Relaxed structures: I4/mmm Sr2TiO4(001) on P-43m Cu3VSe4(100)

4 cells of Sr2TiO4(001) on 2 of Cu3VSe4(100), with [100] along [011]; the film is strained by +1.1% and +1.1% in the plane and −0.5% along its normal. The learned potential PET-MAD placed the film on the substrate, for up to three pairs of terminations. DFT then relaxed up to 6 Å on each side of the interface, with the rest of the substrate held and the rest of the film rigid, and the same atoms of each slab alone.

The interface (24 Cu, 48 O, 32 Se, 24 Sr, 12 Ti and 8 V atoms), relaxed in r2SCAN+rVV10:
148
Lattice="5.5464 5.5464 0 -5.5464 5.5464 0 0 0 53.76" pbc="T T F"
Cu 2.764 2.769 6.932
Se -1.466 4.08 8.025
Se 1.457 7.002 8.022
Se 1.376 1.379 8.08
Se -1.387 9.703 8.08
Cu -0.022 2.81 9.416
Cu -2.738 5.523 9.413
Cu 2.727 5.563 9.415
Cu 0.015 8.27 9.414
V 2.77 8.315 9.388
V 2.768 2.768 9.475
Se 1.412 4.126 10.791
Se -1.422 6.956 10.79
Se 4.125 6.958 10.769
Se 1.412 9.669 10.768
Cu -2.773 2.773 12.197
Cu 2.773 2.773 12.197
Se 1.415 1.415 13.612
Se -1.415 4.131 13.612
Se 4.131 4.131 13.612
Se 1.415 6.962 13.612
V -2.773 2.773 14.97
Cu 0 2.773 14.97
V 2.773 2.773 14.97
Cu -2.773 5.546 14.97
Cu 2.773 5.546 14.97
Cu 0 8.32 14.97
Se -1.415 1.415 16.328
Se -4.131 4.131 16.328
Se 1.415 4.131 16.328
Se -1.415 6.962 16.328
Cu -2.773 2.773 17.743
Cu 2.773 2.773 17.743
Se 1.415 1.415 19.159
Se -1.415 4.131 19.159
Se 4.131 4.131 19.159
Se 1.415 6.962 19.159
V -2.773 2.773 20.517
Cu 0 2.773 20.517
V 2.773 2.773 20.517
Cu -2.773 5.546 20.517
Cu 2.773 5.546 20.517
Cu 0 8.32 20.517
Se -1.415 1.415 21.874
Se -4.131 4.131 21.874
Se 1.415 4.131 21.874
Se -1.415 6.962 21.874
Cu -2.752 2.794 23.268
Cu 2.769 2.77 23.291
Se 1.419 1.42 24.72
Se 4.131 4.132 24.691
Se -1.395 4.152 24.68
Se 1.426 6.973 24.657
V -2.763 2.786 26.006
Cu 2.728 5.53 26.026
Cu -0.018 8.276 26.025
Cu 0.022 2.822 26.058
V 2.783 2.784 26.08
Cu -2.726 5.57 26.057
Se 1.46 4.104 27.445
Se 4.129 6.945 27.366
Se -1.443 7.008 27.445
Se 1.397 9.678 27.364
Cu 2.482 8.032 28.594
O 2.175 7.728 30.358
O 2.22 2.226 30.484
O -0.496 5.052 30.476
O 5.062 5.064 30.471
Sr -0.416 2.285 30.584
Sr 2.28 5.05 30.567
Sr -3.269 5.136 30.584
Sr -0.502 7.835 30.567
O -1.908 3.644 32.333
O 0.883 0.888 32.428
Ti 2.286 2.292 32.373
O 0.889 3.666 32.399
O 3.655 3.661 32.365
Ti -0.49 5.062 32.359
Ti 5.057 5.063 32.363
O -1.885 6.441 32.397
O 0.892 6.443 32.408
O 3.649 6.45 32.374
O 0.898 9.2 32.377
Ti 2.28 7.832 32.482
Sr -0.464 2.291 34.211
Sr 2.284 5.013 34.209
Sr -3.261 5.089 34.211
Sr -0.539 7.836 34.209
O 2.282 2.285 34.393
O -0.535 5.017 34.376
O 5.018 5.024 34.376
O 2.287 7.836 34.363
O -0.502 2.274 36.663
O -3.276 5.047 36.663
O 2.271 5.047 36.663
O -0.502 7.821 36.663
Sr 2.271 2.278 36.829
Sr -0.502 5.051 36.829
Sr 5.045 5.051 36.829
Sr 2.271 7.824 36.829
O 0.884 0.889 38.643
Ti -0.502 2.276 38.644
O -1.889 3.662 38.643
O 0.885 3.662 38.645
O 3.657 3.662 38.643
Ti -3.275 5.05 38.644
Ti 2.272 5.05 38.644
O -1.889 6.435 38.645
O 0.884 6.435 38.643
O 3.658 6.435 38.645
Ti -0.502 7.823 38.644
O 0.885 9.208 38.645
Sr 2.272 2.277 40.459
Sr -0.502 5.05 40.459
Sr 5.045 5.05 40.459
Sr 2.272 7.824 40.459
O -0.502 2.276 40.624
O -3.276 5.05 40.624
O 2.271 5.05 40.624
O -0.502 7.823 40.624
O 2.263 2.269 42.92
O -0.51 5.043 42.92
O 5.037 5.043 42.92
O 2.263 7.816 42.92
Sr -0.497 2.282 43.082
Sr -3.271 5.056 43.082
Sr 2.276 5.056 43.082
Sr -0.498 7.829 43.082
O 0.88 0.885 44.91
Ti 2.281 2.283 44.923
O -1.893 3.658 44.91
O 0.883 3.662 44.908
O 3.653 3.658 44.91
Ti -0.492 5.056 44.923
Ti 5.054 5.056 44.923
O -1.89 6.436 44.908
O 0.88 6.432 44.91
O 3.656 6.436 44.908
Ti 2.281 7.83 44.923
O 0.883 9.209 44.908
Sr -0.491 2.284 46.672
Sr -3.264 5.058 46.672
Sr 2.282 5.058 46.672
Sr -0.491 7.831 46.672
O 2.26 2.268 46.849
O -0.513 5.041 46.849
O 5.034 5.041 46.849
O 2.26 7.814 46.849

The strained slab of I4/mmm Sr2TiO4(001) alone (48 O, 24 Sr and 12 Ti atoms), relaxed in r2SCAN+rVV10:
84
Lattice="5.5464 5.5464 0 -5.5464 5.5464 0 0 0 30.24" pbc="T T F"
O 2.274 2.281 6.921
O -0.496 5.056 6.92
O 5.052 5.056 6.92
O 2.274 7.827 6.92
Sr -0.497 2.284 7.102
Sr -3.272 5.058 7.102
Sr 2.274 5.06 7.102
Sr -0.495 7.831 7.102
Ti 2.277 2.283 8.849
O 0.889 0.897 8.863
O -1.885 3.67 8.858
O 0.889 3.671 8.861
O 3.662 3.671 8.858
Ti -0.496 5.057 8.85
Ti 5.05 5.057 8.85
O -1.884 6.444 8.86
O 0.889 6.443 8.862
O 3.663 6.444 8.859
Ti 2.276 7.83 8.851
O 0.889 9.217 8.861
Sr -0.496 2.282 10.693
Sr -3.27 5.056 10.693
Sr 2.277 5.054 10.693
Sr -0.499 7.829 10.693
O 2.277 2.284 10.848
O -0.499 5.056 10.848
O 5.048 5.055 10.848
O 2.277 7.83 10.848
O -0.497 2.281 13.14
O -3.27 5.054 13.14
O 2.276 5.054 13.14
O -0.497 7.827 13.14
Sr 2.277 2.284 13.306
Sr -0.496 5.058 13.306
Sr 5.05 5.058 13.306
Sr 2.277 7.831 13.306
O 0.89 0.896 15.12
Ti -0.496 2.283 15.12
O -1.884 3.669 15.12
O 0.89 3.669 15.121
O 3.663 3.669 15.12
Ti -3.269 5.056 15.12
Ti 2.277 5.056 15.12
O -1.883 6.442 15.121
O 0.89 6.442 15.12
O 3.663 6.442 15.121
Ti -0.496 7.83 15.12
O 0.89 9.215 15.121
Sr 2.277 2.284 16.935
Sr -0.496 5.057 16.935
Sr 5.05 5.057 16.935
Sr 2.277 7.83 16.935
O -0.497 2.283 17.101
O -3.27 5.057 17.101
O 2.276 5.057 17.101
O -0.497 7.83 17.101
O 2.269 2.276 19.396
O -0.504 5.05 19.396
O 5.042 5.05 19.396
O 2.269 7.823 19.396
Sr -0.492 2.289 19.558
Sr -3.265 5.062 19.558
Sr 2.281 5.063 19.558
Sr -0.492 7.836 19.558
O 0.886 0.892 21.386
Ti 2.286 2.29 21.399
O -1.888 3.665 21.386
O 0.888 3.669 21.385
O 3.659 3.665 21.386
Ti -0.487 5.063 21.399
Ti 5.059 5.063 21.399
O -1.885 6.442 21.385
O 0.885 6.439 21.386
O 3.662 6.442 21.385
Ti 2.286 7.837 21.399
O 0.888 9.216 21.385
Sr -0.485 2.291 23.148
Sr -3.259 5.064 23.148
Sr 2.288 5.065 23.148
Sr -0.486 7.838 23.148
O 2.266 2.274 23.325
O -0.508 5.048 23.325
O 5.039 5.048 23.325
O 2.266 7.821 23.325
